Relaxed structures from a DFT study of As on C's site at the extrinsic stacking fault on (111) in SiC (F-43m)

They can include metastable forms and reference structures, such as a clean host or a free molecule. Learned potentials proposed many of the starting structures, and made any amorphous part.

A guest at one site (AsC119Si120, charge +1), relaxed in r2SCAN:
240
Lattice="9.2414 -5.3355 0 0 10.671 0 0 0 25.1666" pbc="T T T"
Si 7.698 -2.666 0.006
Si 6.204 -0.01 0
Si 9.229 0.041 0
Si 7.672 2.636 0
Si 4.624 2.669 0.006
Si 6.119 5.325 0
Si 3.093 5.377 0
Si 1.541 7.999 0.006
Si 4.651 7.971 0
Si 3.327 -0.142 0.1
Si 1.54 2.951 0.1
Si 8.996 5.194 0.1
C 4.63 -2.672 1.89
C 7.703 -2.669 1.888
C 3.115 -0.02 1.941
C 6.169 -0.006 1.89
C 1.54 2.707 1.941
C 4.619 2.667 1.888
C 7.692 2.664 1.89
C 0.001 5.345 1.89
C 3.079 5.345 1.89
C 6.153 5.329 1.89
C 9.208 5.316 1.941
C 1.54 8.005 1.888
Si 9.232 -3.552 2.533
Si 7.708 -0.889 2.526
Si 3.09 1.784 2.533
Si 6.158 1.772 2.526
Si 9.238 1.784 2.526
Si 4.614 4.447 2.526
Si 3.085 7.119 2.526
Si 6.164 7.107 2.526
Si 1.54 9.77 2.533
Si 4.651 -0.907 2.562
Si 7.671 4.429 2.562
Si 1.54 4.481 2.562
C 6.164 -3.56 4.407
C 1.54 -0.889 4.409
C 4.633 -0.896 4.428
C 7.705 -0.89 4.407
C 0 1.779 4.409
C 3.081 1.779 4.409
C 6.158 1.776 4.407
C 4.617 4.445 4.407
C 7.689 4.439 4.428
C 1.54 4.46 4.428
C -0.001 7.118 4.407
C 3.081 7.118 4.407
Si 3.083 -1.779 5.044
Si 6.17 -1.784 5.048
Si 1.54 0.889 5.04
Si 4.622 0.888 5.044
Si 7.701 0.889 5.038
Si 0.001 3.559 5.044
Si 3.08 3.559 5.044
Si 6.152 3.552 5.048
Si 9.239 3.557 5.044
Si 1.54 6.235 5.048
Si 4.621 6.225 5.038
Si 7.699 6.223 5.044
C 7.701 -4.446 6.922
C 3.08 -1.778 6.922
C 6.165 -1.781 6.925
C 1.54 0.889 6.919
C 4.62 0.889 6.922
C 7.701 0.89 6.918
C 0 3.557 6.922
C 3.08 3.557 6.922
C 6.156 3.555 6.925
C 1.54 6.23 6.925
C 4.62 6.225 6.918
C 0 8.893 6.922
Si 4.621 -2.668 7.549
Si 0 0 7.55
Si 3.08 0 7.55
Si 6.162 0 7.549
Si 1.54 2.668 7.55
Si 7.7 2.668 7.549
Si 0 5.337 7.549
Si 3.08 5.337 7.549
Si 6.16 5.335 7.549
Si 7.703 -2.669 7.553
Si 4.618 2.667 7.553
Si 1.54 8.006 7.553
C 4.62 -2.668 9.43
C 7.702 -2.668 9.432
C 0 0.001 9.43
C 3.08 0.001 9.43
C 6.161 0 9.43
C 1.54 2.668 9.43
C 4.619 2.668 9.432
C 7.7 2.668 9.43
C -0.001 5.336 9.43
C 3.08 5.336 9.43
C 6.16 5.336 9.43
C 1.54 8.005 9.432
Si 6.161 -3.557 10.061
Si 1.54 -0.888 10.062
Si 4.62 -0.889 10.061
Si 7.701 -0.889 10.061
Si 0 1.779 10.062
Si 3.08 1.779 10.062
Si 6.16 1.779 10.061
Si 1.54 4.447 10.061
Si 4.62 4.447 10.061
Si 7.701 4.447 10.061
Si -0.001 7.115 10.061
Si 3.08 7.115 10.061
C 6.16 -3.556 11.949
C 4.62 -0.889 11.95
C 7.701 -0.889 11.949
C 6.16 1.779 11.949
C 1.54 4.447 11.95
C 4.62 4.447 11.949
C 7.7 4.447 11.95
C -0.001 7.115 11.949
C 3.08 7.115 11.949
C 1.54 -0.889 11.951
C 0 1.779 11.951
C 3.08 1.779 11.951
Si 4.62 -2.668 12.571
Si 7.7 -2.667 12.571
Si -0.001 0 12.572
Si 3.08 0 12.572
Si 6.161 0.001 12.571
Si 9.24 0.001 12.571
Si 1.54 2.669 12.572
Si 4.62 2.669 12.571
Si 7.701 2.668 12.571
Si 3.08 5.336 12.571
Si 6.16 5.336 12.571
Si 1.54 8.003 12.571
C 4.62 -2.668 14.456
C 7.7 -2.667 14.457
C -0.001 0 14.457
C 3.08 0 14.457
C 6.161 0.001 14.456
C 9.24 0 14.456
C 1.54 2.669 14.457
C 4.621 2.669 14.457
C 7.701 2.668 14.456
C 3.081 5.336 14.456
C 6.16 5.337 14.456
C 1.54 8.003 14.457
Si 7.7 -4.445 15.082
Si 3.08 -1.779 15.082
Si 6.158 -1.777 15.082
Si 9.24 -1.777 15.082
Si 1.54 0.89 15.082
Si 4.621 0.89 15.082
Si 7.701 0.89 15.084
Si 3.081 3.558 15.082
Si 6.163 3.559 15.082
Si 1.54 6.223 15.082
Si 4.62 6.225 15.084
Si -0.001 8.892 15.082
C 7.699 -4.444 16.975
C 6.155 -1.775 16.974
C 9.239 -1.778 16.975
C 1.54 0.89 16.976
C 4.622 0.891 16.975
C 7.701 0.89 16.98
C 3.082 3.558 16.975
C 6.166 3.561 16.974
C 1.54 6.219 16.974
C 4.62 6.225 16.98
C 0 8.891 16.975
C 3.08 8.891 16.975
Si 4.619 -2.667 17.597
Si 7.693 -2.663 17.585
Si 3.082 -0.001 17.588
Si 6.16 0.002 17.597
Si 1.54 2.67 17.588
Si 4.628 2.672 17.585
Si 7.702 2.668 17.597
Si -0.001 5.334 17.597
Si 3.081 5.334 17.597
Si 6.162 5.337 17.597
Si 9.239 5.335 17.588
Si 1.54 7.995 17.585
C 7.685 -2.658 19.47
C 3.082 -0.001 19.48
C 6.159 0.003 19.491
C 9.24 -0.003 19.491
C 1.54 2.67 19.48
C 4.637 2.677 19.47
C 7.704 2.668 19.491
C 3.082 5.333 19.491
C 6.163 5.338 19.491
C 9.24 5.335 19.48
C 1.54 7.985 19.47
C 4.618 8.004 19.491
Si 6.157 -3.555 20.11
Si 9.217 -3.543 20.067
Si 4.621 -0.89 20.111
Si 7.697 -0.887 20.11
Si 3.105 1.792 20.067
Si 6.165 1.781 20.11
Si 1.54 4.447 20.11
Si 4.624 4.449 20.11
Si 7.701 4.446 20.111
Si 0 7.11 20.11
Si 3.081 7.11 20.11
Si 1.54 9.754 20.067
C 6.159 -3.556 22.007
C 9.209 -3.538 21.953
C 4.623 -0.891 22.008
C 7.699 -0.888 22.007
C 3.114 1.797 21.953
C 6.163 1.78 22.007
C 1.54 4.449 22.008
C 4.623 4.447 22.007
C 7.699 4.445 22.008
C 0.001 7.111 22.007
C 3.08 7.111 22.007
C 1.54 9.744 21.953
Si 1.54 0.889 22.327
Si 3.092 -1.786 22.627
Si 6.165 -1.781 22.637
Si 4.633 0.883 22.627
Si 7.701 0.889 22.632
Si 9.23 3.55 22.627
Si 0 3.57 22.627
Si 3.081 3.57 22.627
Si 6.158 3.555 22.637
Si 1.54 6.228 22.637
Si 4.621 6.225 22.632
Si 7.69 6.218 22.627
C 6.169 -1.783 24.531
C 9.213 -1.724 24.532
As 1.541 0.889 24.525
C 4.683 0.886 24.532
C 7.701 0.889 24.526
C 9.208 3.505 24.532
C 3.109 3.612 24.532
C 6.154 3.552 24.531
C 1.54 6.233 24.531
C 4.621 6.224 24.526
C 7.639 6.222 24.532
C 3.114 8.84 24.532

A guest at one site (AsC119Si120, charge +1), relaxed in r2SCAN:
240
Lattice="9.2414 -5.3355 0 0 10.671 0 0 0 25.1666" pbc="T T T"
C 4.629 -2.671 1.88
C 7.674 -2.612 1.88
As 0.001 0.001 1.873
C 3.143 -0.002 1.88
C 6.162 0.001 1.874
C 7.669 2.616 1.88
C 1.57 2.723 1.88
C 4.614 2.664 1.88
C 0.001 5.345 1.88
C 3.081 5.336 1.874
C 6.1 5.334 1.88
C 1.574 7.952 1.88
Si 6.158 -3.554 2.522
Si 4.664 -0.898 2.515
Si 7.689 -0.847 2.515
Si 6.132 1.748 2.515
Si 3.085 1.781 2.522
Si 4.58 4.437 2.515
Si 1.554 4.489 2.515
Si 0.001 7.111 2.522
Si 3.111 7.083 2.515
Si 1.787 -1.03 2.616
Si 0.001 2.063 2.616
Si 7.457 4.305 2.616
C 6.163 -3.557 4.403
C 4.629 -0.894 4.405
C 7.703 -0.879 4.405
C 3.08 1.778 4.403
C 6.153 1.776 4.405
C 4.614 4.441 4.405
C 1.54 4.457 4.405
C 0.001 7.116 4.403
C 3.09 7.111 4.405
C 1.575 -0.908 4.456
C 0.001 1.819 4.456
C 7.668 4.428 4.456
Si 7.692 -4.44 5.048
Si 6.169 -1.777 5.041
Si 1.551 0.896 5.048
Si 4.619 0.884 5.041
Si 7.698 0.896 5.041
Si 3.074 3.559 5.041
Si 1.545 6.231 5.041
Si 4.624 6.219 5.041
Si 0.001 8.882 5.048
Si 3.111 -1.795 5.077
Si 6.132 3.541 5.077
Si 0.001 3.593 5.077
C 7.702 -4.445 6.925
C 3.093 -1.785 6.943
C 6.165 -1.779 6.922
C 1.541 0.89 6.925
C 4.619 0.887 6.922
C 7.701 0.893 6.922
C 0.001 3.572 6.943
C 3.078 3.557 6.922
C 6.149 3.551 6.943
C 1.542 6.229 6.922
C 4.624 6.223 6.922
C 0.001 8.893 6.925
Si 4.63 -2.672 7.563
Si 7.702 -2.665 7.559
Si 0.001 0.001 7.554
Si 3.083 -0.001 7.559
Si 6.162 0.001 7.552
Si 1.54 2.671 7.559
Si 4.612 2.663 7.563
Si 7.7 2.668 7.559
Si 0.001 5.347 7.563
Si 3.081 5.336 7.552
Si 6.16 5.334 7.559
Si 1.543 8.003 7.559
C 4.625 -2.67 9.439
C 7.702 -2.667 9.436
C 0 0 9.434
C 3.081 0 9.436
C 6.161 0 9.432
C 1.54 2.668 9.436
C 4.617 2.666 9.439
C 7.701 2.668 9.436
C 0 5.341 9.439
C 3.081 5.336 9.432
C 6.161 5.336 9.436
C 1.541 8.004 9.436
Si 6.163 -3.558 10.072
Si 1.541 -0.889 10.069
Si 4.622 -0.89 10.068
Si 7.702 -0.888 10.068
Si 0 1.779 10.069
Si 3.079 1.778 10.072
Si 6.16 1.778 10.068
Si 1.541 4.448 10.068
Si 4.62 4.446 10.068
Si 7.702 4.447 10.069
Si 0 7.116 10.072
Si 3.082 7.114 10.068
C 6.162 -3.557 11.957
C 1.54 -0.889 11.955
C 4.621 -0.889 11.955
C 7.701 -0.889 11.955
C 0 1.779 11.955
C 3.08 1.778 11.957
C 6.161 1.778 11.955
C 1.54 4.447 11.955
C 4.621 4.446 11.955
C 7.701 4.446 11.955
C 0 7.115 11.957
C 3.081 7.114 11.955
Si 4.621 -2.668 12.579
Si 7.701 -2.668 12.58
Si 0 0 12.579
Si 3.081 0 12.58
Si 6.161 0 12.579
Si 1.54 2.668 12.58
Si 4.621 2.668 12.579
Si 7.701 2.668 12.58
Si 0 5.336 12.579
Si 3.081 5.336 12.579
Si 6.161 5.335 12.58
Si 1.541 8.004 12.58
C 4.621 -2.668 14.462
C 7.701 -2.667 14.462
C 0 0 14.462
C 3.081 0 14.462
C 6.161 0 14.462
C 1.54 2.668 14.462
C 4.621 2.668 14.462
C 7.701 2.668 14.462
C 0 5.335 14.462
C 3.081 5.336 14.462
C 6.161 5.336 14.462
C 1.54 8.003 14.462
Si 7.701 -4.446 15.09
Si 3.08 -1.778 15.09
Si 6.161 -1.778 15.091
Si 1.54 0.889 15.09
Si 4.621 0.889 15.091
Si 7.701 0.889 15.091
Si 0 3.557 15.09
Si 3.081 3.557 15.091
Si 6.161 3.557 15.09
Si 1.54 6.224 15.091
Si 4.62 6.225 15.091
Si 0 8.892 15.09
C 7.701 -4.446 16.981
C 3.079 -1.778 16.98
C 6.16 -1.778 16.982
C 1.541 0.89 16.981
C 4.622 0.89 16.982
C 7.701 0.888 16.982
C 0 3.556 16.98
C 3.082 3.558 16.982
C 6.162 3.558 16.98
C 1.54 6.224 16.982
C 4.62 6.226 16.982
C 0 8.892 16.981
Si 4.618 -2.666 17.6
Si 7.701 -2.667 17.6
Si 0 0 17.6
Si 3.081 0 17.6
Si 6.161 0 17.603
Si 1.541 2.668 17.6
Si 4.623 2.669 17.6
Si 7.701 2.667 17.6
Si 0 5.333 17.6
Si 3.081 5.336 17.603
Si 6.16 5.336 17.6
Si 1.54 8.003 17.6
C 4.616 -2.664 19.487
C 7.699 -2.667 19.488
C 0 0 19.488
C 3.082 0.002 19.488
C 6.161 0 19.493
C 1.543 2.668 19.488
C 4.626 2.671 19.487
C 7.702 2.666 19.488
C 0 5.33 19.487
C 3.081 5.336 19.493
C 6.16 5.337 19.488
C 1.54 8.002 19.488
Si 6.154 -3.552 20.101
Si 1.542 -0.89 20.104
Si 4.62 -0.888 20.113
Si 7.701 -0.89 20.113
Si 0 1.781 20.104
Si 3.088 1.783 20.101
Si 6.163 1.779 20.113
Si 1.541 4.445 20.113
Si 4.622 4.448 20.113
Si 7.7 4.446 20.104
Si 0 7.106 20.101
Si 3.079 7.115 20.113
C 6.145 -3.547 21.986
C 1.542 -0.89 21.996
C 4.619 -0.886 22.006
C 7.7 -0.892 22.006
C 0.001 1.781 21.996
C 3.097 1.788 21.986
C 6.165 1.779 22.006
C 1.542 4.444 22.006
C 4.623 4.449 22.006
C 7.7 4.446 21.996
C 0.001 7.096 21.986
C 3.078 7.115 22.006
Si 7.678 -4.432 22.583
Si 3.082 -1.778 22.626
Si 6.158 -1.776 22.626
Si 1.565 0.904 22.583
Si 4.625 0.892 22.626
Si 7.702 0.885 22.626
Si 0.001 3.558 22.626
Si 3.085 3.56 22.626
Si 6.161 3.557 22.626
Si 1.541 6.221 22.626
Si 4.617 6.228 22.626
Si 0.001 8.865 22.583
C 7.669 -4.426 24.469
C 3.084 -1.779 24.524
C 6.159 -1.777 24.522
C 1.574 0.909 24.469
C 4.623 0.892 24.522
C 7.702 0.887 24.522
C 0.001 3.56 24.524
C 3.084 3.559 24.522
C 6.159 3.556 24.524
C 1.54 6.223 24.522
C 4.619 6.227 24.522
C 0.001 8.855 24.469
Si 0.001 0.001 24.842
Si 7.702 -2.654 25.143
Si 3.093 -0.006 25.143
Si 6.162 0.001 25.147
Si 1.541 2.682 25.143
Si 7.691 2.662 25.143
Si 3.081 5.336 25.147
Si 6.15 5.33 25.143
Si 1.552 7.997 25.143
Si 4.625 -2.669 25.152
Si 4.618 2.667 25.152
Si 0.001 5.34 25.152
